Relaxed crystal structures

Dy2O2S (P63/mmc), relaxed in r2SCAN:
{"group": "P6_3/mmc", "cell": {"a": 3.773, "c": 13.308}, "sites": [["Dy", "4f", "1/3", "2/3", 0.1076], ["O", "4f", "1/3", "2/3", 0.9357], ["S", "2b", 0, 0, 0.25]]}

Dy2O3 (Pbcn), relaxed in r2SCAN:
{"group": "Pbcn", "cell": {"a": 8.318, "b": 5.753, "c": 5.864}, "sites": [["Dy", "8d", 0.1151, 0.7528, 0.0283], ["O", "8d", 0.8513, 0.6093, 0.1027], ["O", "4c", 0, 0.0421, 0.25]]}
